Relaxed surfaces of GaAlO3 (C2/m)

Miller indices refer to the conventional cell with roughly a = 12.0 Å, b = 3.0 Å, c = 5.7 Å, beta = 104.1°. A slab's termination, or an adsorbate's site, needn't be the most stable one. Unless it was free, the lattice is the bulk crystal's, which may come from another functional.

A (11-2) slab (12 Al, 12 Ga and 36 O atoms), relaxed in r2SCAN+rVV10:
60
Lattice="6.1609 0 0 2.775 7.7284 0 0 0 26.2627" pbc="T T F"
O 6.978 2.322 7.71
O 3.425 3.649 7.76
O 2.175 5.843 7.847
O 4.159 1.061 8.005
Ga 1.515 4.06 8.059
Al 3.992 5.396 8.127
Al 5.006 2.706 8.217
O 5.691 4.506 8.161
O 4.611 7.114 8.22
Ga 2.241 1.23 8.28
Ga 7.516 7.176 8.857
O 7.557 4.053 9.928
O 6.104 0.052 9.974
O 5.098 2.849 10.008
O 4.052 5.341 10.006
Al 4.5 7.192 10.136
O 2.362 1.192 10.151
Al 5.826 4.571 10.173
O 6.326 6.469 10.166
Ga 5.529 1.409 11.053
Ga 2.725 4.511 11.052
Al 2.479 1.496 11.99
O 5.835 4.805 11.993
O 8.293 5.956 12.045
O 4.738 7.285 12.02
O 6.875 2.026 12.131
Al 6.547 6.541 12.146
O 4.226 0.711 12.193
O 3.145 3.211 12.246
Ga 6.237 3.429 13.114
Ga 3.451 6.552 13.149
O 6.544 6.77 14.017
O 6.199 0.227 14.132
O 2.688 1.541 14.07
Al 3.141 3.44 14.116
O 4.95 2.696 14.242
O 7.557 4.026 14.218
Al 4.434 0.757 14.272
O 3.853 5.176 14.269
Ga 1.384 0.843 15.21
Ga 6.963 5.471 15.211
O 4.551 1.061 16.111
Al 5.189 2.789 16.126
O 3.362 3.512 16.097
Al 3.863 5.411 16.09
O 0.81 2.2 16.288
O 5.636 4.64 16.257
O 2.131 5.929 16.335
O 4.59 7.132 16.254
Ga 2.172 2.806 17.406
Ga 4.673 1.023 17.983
O 5.077 2.868 18.043
Al 4.683 7.275 18.046
Al 5.696 4.585 18.136
O 3.998 5.475 18.102
Ga 8.173 5.921 18.204
O 2.754 1.192 18.258
O 7.513 4.138 18.416
O 6.263 6.332 18.503
O 8.871 7.66 18.552

A (20-1) slab (6 Al, 6 Ga and 18 O atoms), relaxed in r2SCAN+rVV10:
30
Lattice="2.9483 0 0 1.4742 7.1857 0 0 0 27.7924" pbc="T T F"
O 2.948 0.976 7.707
O 1.474 3.412 8.131
Al 1.474 1.66 8.194
O 2.948 5.967 8.55
Ga 2.948 4.213 8.91
Ga 1.474 6.857 9.407
O 1.474 1.025 9.942
O 2.948 3.303 10.577
O 1.474 5.536 10.756
Al 1.474 2.281 11.409
Al 2.948 4.871 11.714
O 2.948 1.574 12.339
O 1.474 3.875 12.604
O 2.948 6.303 12.833
Ga 2.948 0.048 13.331
Ga 1.474 3.762 14.462
O 2.948 4.693 14.959
O 1.474 7.121 15.188
O 1.474 2.236 15.453
Al 2.948 6.125 16.078
Al 2.948 1.529 16.384
O 1.474 5.46 17.036
O 1.474 0.508 17.215
O 2.948 2.785 17.85
Ga 1.474 4.139 18.385
Ga 2.948 6.783 18.882
O 2.948 5.029 19.242
Al 2.948 2.151 19.599
O 2.948 0.399 19.661
O 1.474 2.834 20.085

A (11-3) slab (14 Al, 14 Ga and 42 O atoms), relaxed in r2SCAN+rVV10:
70
Lattice="6.1609 0 0 -2.6804 9.9388 0 0 0 25.7464" pbc="T T F"
O 1.902 0.077 7.295
O 2.416 8.96 7.538
O 0.353 7.5 7.926
Al 0.615 9.272 7.933
Ga 2.204 7.142 8.133
O 1.62 5.297 8.221
Ga -2.222 9.751 8.315
O 3.94 6.378 8.431
Ga -0.191 5.819 8.617
O 4.977 4.13 8.914
Al 3.181 4.63 8.851
O -0.067 1.511 9.002
O 2.817 2.828 8.972
O 3.713 0.298 9.435
Al 4.397 2.032 9.406
O -1.624 8.837 9.902
Ga 1.341 2.26 9.968
O 2.226 7.54 10.019
Al 3.976 7.088 10.242
O -0.53 6.253 10.468
O 3.369 5.134 10.621
O 0.742 3.852 10.718
Ga 1.489 9.012 10.775
Al -1.017 4.415 10.882
O 4.512 2.668 11.073
O 1.738 1.256 11.496
Ga 1.992 4.682 11.741
Al -1.545 9.454 11.666
O 2.817 9.917 11.688
O -2.032 7.538 12.102
O 0.184 8.679 12.057
Ga 4.881 1.519 12.436
O 1.451 6.291 12.405
Al -0.294 6.796 12.439
O -0.92 5.043 12.614
O 2.425 3.601 13.133
Al 1.799 1.848 13.308
O 0.054 2.353 13.341
Ga 2.785 7.126 13.31
O 3.537 1.107 13.644
O -1.36 9.905 13.689
Ga -0.487 3.962 14.005
O 2.168 8.666 14.059
Al 0.369 9.13 14.081
O -0.233 7.389 14.251
O 3.153 5.977 14.674
Al 2.522 4.229 14.864
O 0.763 4.793 15.028
Ga 3.496 9.571 14.971
O 4.296 3.51 15.125
O 2.035 2.392 15.279
Al 3.69 1.557 15.504
O 5.439 1.104 15.728
Ga 0.164 6.384 15.778
O 0.448 9.746 15.845
Al 3.268 6.613 16.34
O -2.208 8.346 16.311
O 1.572 7.133 16.744
O 2.689 4.515 16.833
O -1.313 5.816 16.774
Al 4.484 4.014 16.895
Ga 1.696 2.825 17.129
O 3.726 2.266 17.316
Ga 1.047 8.833 17.431
O -0.115 3.347 17.525
Ga 5.462 1.503 17.614
O 1.152 1.144 17.821
Al -1.79 9.311 17.813
O 2.569 9.623 18.209
O -0.398 8.567 18.452

A (20-1) slab (6 Al, 6 Ga and 18 O atoms), relaxed in r2SCAN+rVV10:
30
Lattice="2.9483 0 0 1.4742 7.1857 0 0 0 26.7265" pbc="T T F"
O 2.948 4.905 7.077
Ga 1.474 4.021 7.587
O 1.474 7.132 7.788
O 1.474 2.27 7.886
Al 2.948 6.295 8.418
Al 2.948 1.476 8.73
O 1.474 5.157 9.307
O 1.474 0.52 9.765
O 2.948 2.854 10.012
Ga 1.474 3.783 10.553
Ga 1.474 0.434 11.589
O 2.948 1.299 12.258
O 2.948 5.918 12.293
O 1.474 3.646 12.406
Al 1.474 5.323 13.322
Al 2.948 2.732 13.405
O 2.948 4.409 14.321
O 1.474 2.138 14.433
O 1.474 6.757 14.468
Ga 1.474 0.436 15.137
Ga 2.948 4.272 16.173
O 1.474 5.202 16.714
O 1.474 0.35 16.962
O 2.948 2.898 17.42
Al 1.474 6.58 17.996
Al 1.474 1.761 18.309
O 2.948 5.785 18.841
O 2.948 0.924 18.938
Ga 2.948 4.035 19.14
O 1.474 3.15 19.65

A (310) slab (10 Al, 10 Ga and 30 O atoms), relaxed in r2SCAN+rVV10:
50
Lattice="5.7148 0 0 -1.4705 7.2924 0 0 0 25.6514" pbc="T T F"
O 4.303 2.116 6.899
O 0.94 4.566 7.118
O 2.159 0.145 7.161
Ga -0.44 3.414 7.547
Al 3.193 1.273 7.926
O 4.21 5.011 8.03
Al 0.034 6.114 8.038
Ga 2.427 4.457 8.251
O 2.693 2.764 9.037
O 3.964 0.386 9.316
O -0.03 2.868 9.326
O 1.181 5.258 9.472
O -0.271 7.187 9.528
Ga -0.121 1.087 9.827
Al 1.339 6.824 10.53
Al 0.084 4.176 10.576
Ga 2.842 2.736 10.905
O 2.73 1.033 11.596
O 4.42 3.431 11.562
O 2.613 5.914 11.645
O -0.055 1.047 11.684
O 1.312 3.5 11.739
O 0.083 5.73 11.666
Ga 4.219 6.578 12.212
Al -0.187 2.486 12.786
Al 1.491 5.087 12.865
Ga 2.799 0.995 13.439
O -0.009 4.073 13.912
O 4.405 1.659 14.007
O 1.22 1.843 13.985
O 1.358 6.526 13.968
O 2.598 4.142 14.089
O 4.288 6.54 14.055
Ga 4.175 4.837 14.746
Al -0.035 0.749 15.121
Al 1.219 3.397 15.076
Ga 1.424 6.486 15.825
O 1.574 0.386 16.123
O 0.122 2.315 16.18
O 1.333 4.705 16.325
O 3.054 7.187 16.336
O 4.325 4.809 16.614
Ga 4.59 3.116 17.4
Al 1.269 1.459 17.614
O 2.807 2.562 17.622
Al 3.825 6.3 17.725
Ga 1.744 4.159 18.105
O 0.614 0.135 18.491
O 0.363 3.007 18.533
O 2.715 5.457 18.753
